Relaxed structures: Fm-3m TiN(100) on Fm-3m ScSe(100)

8 cells of TiN(100) on 5 of ScSe(100), with [010] along [01-3]; the film is strained by +1.9% and +1.9% in the plane and −0.5% along its normal. The learned potential PET-MAD placed the film on the substrate, for up to three pairs of terminations. DFT then relaxed up to 6 Å on each side of the interface, with the rest of the substrate held and the rest of the film rigid, and the same atoms of each slab alone.

The interface (48 N, 25 Sc, 25 Se and 48 Ti atoms), relaxed in r2SCAN+rVV10:
146
Lattice="3.8564 7.7129 0 -7.7129 3.8564 0 0 0 38.4" pbc="T T F"
Se -1.93 1.918 7.037
Se -5.786 5.774 7.037
Se -1.93 5.774 7.037
Se 1.926 5.774 7.037
Se -1.93 9.631 7.037
Sc -3.858 3.846 7.393
Sc -0.002 3.846 7.393
Sc -3.858 7.703 7.393
Sc -0.002 7.703 7.393
Sc -3.858 11.559 7.393
Sc -1.929 1.918 9.819
Sc -5.785 5.774 9.819
Sc -1.929 5.774 9.819
Sc 1.928 5.774 9.819
Sc -1.929 9.631 9.819
Se -3.859 3.847 9.96
Se -0.003 3.847 9.96
Se -3.859 7.703 9.96
Se -0.003 7.703 9.96
Se -3.859 11.56 9.96
Sc 0 0 12.609
Se -1.928 1.928 12.609
Sc -3.856 3.856 12.609
Sc 0 3.856 12.609
Se -5.785 5.785 12.609
Se -1.928 5.785 12.609
Se 1.928 5.785 12.609
Sc -3.856 7.713 12.609
Sc 0 7.713 12.609
Se -1.928 9.641 12.609
Sc -1.928 1.928 15.285
Sc -5.768 5.748 15.326
Sc -1.891 5.801 15.326
Sc 1.892 5.769 15.326
Sc -1.944 9.678 15.326
Se 0 3.824 15.36
Se -3.824 3.857 15.359
Se -3.856 7.713 15.352
Se 0 7.746 15.358
Se 3.824 7.713 15.359
Se -1.929 1.929 17.918
Se 1.592 5.217 18.059
Se -5.216 5.449 18.059
Se -1.592 6.354 18.06
Se -2.497 9.978 18.06
Sc -3.856 7.714 18.515
Sc 0.412 2.947 18.639
Sc -2.946 4.269 18.64
Sc 2.946 7.303 18.64
Sc -0.412 8.625 18.64
N -3.856 7.714 20.649
N 0.904 2.919 20.759
N -2.917 4.762 20.759
N 2.917 6.811 20.759
N -0.903 8.654 20.759
N -1.928 1.93 20.948
N -5.784 3.858 20.917
Ti 1.838 4.901 20.882
Ti -4.901 5.696 20.882
N 0 5.787 20.917
Ti -1.838 6.671 20.881
Ti -2.813 9.733 20.881
Ti -0.025 1.019 21.035
Ti -3.832 2.841 21.035
Ti -1.016 3.835 21.035
Ti 1.017 7.739 21.036
Ti 1.014 2.93 22.946
N 1.939 4.828 22.922
Ti -2.926 4.873 22.946
N -4.825 5.797 22.922
N -1.938 6.746 22.922
Ti 2.93 6.7 22.946
Ti -3.855 7.716 22.87
Ti -1.016 8.644 22.946
N -2.887 9.632 22.922
N -0.01 0.978 22.992
Ti -1.927 1.932 23.039
N -3.846 2.882 22.992
N -0.976 3.849 22.992
Ti -5.785 3.857 22.994
Ti -0.001 5.785 22.994
N 0.977 7.725 22.992
Ti 1.902 4.835 25.018
Ti -4.832 5.761 25.018
Ti -1.902 6.739 25.018
N -3.857 7.715 25.027
Ti -2.881 9.67 25.018
Ti 0.022 0.962 25.052
N -1.928 1.93 25.111
Ti -3.878 2.897 25.052
N 0.979 2.902 25.062
N -5.784 3.859 25.086
Ti -0.961 3.882 25.052
N -2.901 4.838 25.062
N 0 5.787 25.086
N 2.9 6.736 25.062
Ti 0.961 7.692 25.052
N -0.979 8.671 25.062
N 0.002 0.966 27.133
N -3.855 2.894 27.133
N -0.962 3.858 27.133
N 1.93 4.823 27.133
N -4.819 5.787 27.133
N -1.926 6.751 27.133
N 0.966 7.715 27.133
N -2.89 9.643 27.133
Ti -1.93 1.93 27.159
Ti 0.963 2.894 27.159
Ti -5.786 3.858 27.159
Ti -2.894 4.823 27.159
Ti -0.001 5.787 27.159
Ti 2.891 6.751 27.159
Ti -3.858 7.715 27.159
Ti -0.965 8.679 27.159
Ti 0 0.965 29.229
N -1.927 1.929 29.248
Ti -3.856 2.893 29.229
N 0.966 2.894 29.248
N -5.783 3.858 29.248
Ti -0.964 3.857 29.229
N -2.891 4.822 29.248
Ti 1.928 4.821 29.229
Ti -4.821 5.785 29.229
N 0.001 5.786 29.248
Ti -1.928 6.749 29.229
N 2.894 6.75 29.248
N -3.855 7.714 29.248
Ti 0.964 7.713 29.229
N -0.963 8.678 29.248
Ti -2.892 9.642 29.229
Ti -1.926 1.928 31.211
Ti 0.966 2.892 31.211
Ti -5.782 3.857 31.211
Ti -2.89 4.821 31.211
Ti 0.002 5.785 31.211
Ti 2.894 6.749 31.211
Ti -3.854 7.713 31.211
Ti -0.962 8.677 31.211
N 0.004 0.967 31.375
N -3.853 2.895 31.375
N -0.96 3.859 31.375
N 1.932 4.823 31.375
N -4.817 5.787 31.375
N -1.924 6.752 31.375
N 0.968 7.716 31.375
N -2.888 9.644 31.375

The strained slab of Fm-3m TiN(100) alone (48 N and 48 Ti atoms), relaxed in r2SCAN+rVV10:
96
Lattice="3.8564 7.7129 0 -7.7129 3.8564 0 0 0 24" pbc="T T F"
N -1.929 1.937 6.727
N 0.963 2.902 6.727
N -5.785 3.866 6.727
N -2.893 4.83 6.727
N -0.001 5.794 6.727
N 2.892 6.758 6.727
N -3.857 7.722 6.727
N -0.965 8.686 6.727
Ti -0.001 0.973 6.878
Ti -3.857 2.901 6.878
Ti -0.965 3.866 6.878
Ti 1.927 4.83 6.878
Ti -4.821 5.794 6.878
Ti -1.929 6.758 6.878
Ti 0.963 7.722 6.878
Ti -2.893 9.65 6.878
N -0.001 0.973 8.838
N -3.857 2.902 8.838
N -0.965 3.866 8.838
N 1.928 4.83 8.838
N -4.821 5.794 8.838
N -1.929 6.758 8.838
N 0.963 7.722 8.838
N -2.893 9.65 8.838
Ti -1.929 1.937 8.889
Ti 0.963 2.902 8.889
Ti -5.785 3.866 8.889
Ti -2.893 4.83 8.889
Ti -0.001 5.794 8.889
Ti 2.892 6.758 8.889
Ti -3.857 7.722 8.889
Ti -0.965 8.686 8.889
Ti 0 0.973 10.938
Ti -3.857 2.902 10.938
Ti -0.964 3.866 10.938
Ti 1.928 4.83 10.938
Ti -4.821 5.794 10.938
Ti -1.929 6.758 10.938
Ti 0.964 7.722 10.938
Ti -2.893 9.65 10.938
N -1.929 1.938 10.978
N 0.964 2.902 10.978
N -5.785 3.866 10.978
N -2.893 4.83 10.978
N -0.001 5.794 10.978
N 2.892 6.758 10.978
N -3.857 7.722 10.978
N -0.965 8.686 10.978
N 0.001 0.973 13.035
N -3.855 2.902 13.035
N -0.963 3.866 13.035
N 1.929 4.83 13.035
N -4.819 5.794 13.035
N -1.927 6.758 13.035
N 0.965 7.722 13.035
N -2.891 9.65 13.035
Ti -1.93 1.938 13.061
Ti 0.962 2.902 13.061
Ti -5.787 3.866 13.061
Ti -2.894 4.83 13.061
Ti -0.002 5.794 13.061
Ti 2.89 6.758 13.061
Ti -3.858 7.722 13.061
Ti -0.966 8.686 13.061
Ti 0 0.972 15.13
Ti -3.857 2.9 15.13
Ti -0.965 3.864 15.13
Ti 1.928 4.828 15.13
Ti -4.821 5.793 15.13
Ti -1.929 6.757 15.13
Ti 0.964 7.721 15.13
Ti -2.893 9.649 15.13
N -1.927 1.937 15.15
N 0.965 2.901 15.15
N -5.784 3.865 15.15
N -2.892 4.829 15.15
N 0.001 5.793 15.15
N 2.893 6.757 15.15
N -3.856 7.721 15.15
N -0.963 8.686 15.15
Ti -1.927 1.936 17.113
Ti 0.966 2.9 17.113
Ti -5.783 3.864 17.113
Ti -2.891 4.828 17.113
Ti 0.002 5.792 17.113
Ti 2.894 6.756 17.113
Ti -3.855 7.72 17.113
Ti -0.963 8.684 17.113
N 0.003 0.974 17.277
N -3.853 2.902 17.277
N -0.961 3.867 17.277
N 1.932 4.831 17.277
N -4.817 5.795 17.277
N -1.925 6.759 17.277
N 0.967 7.723 17.277
N -2.889 9.651 17.277
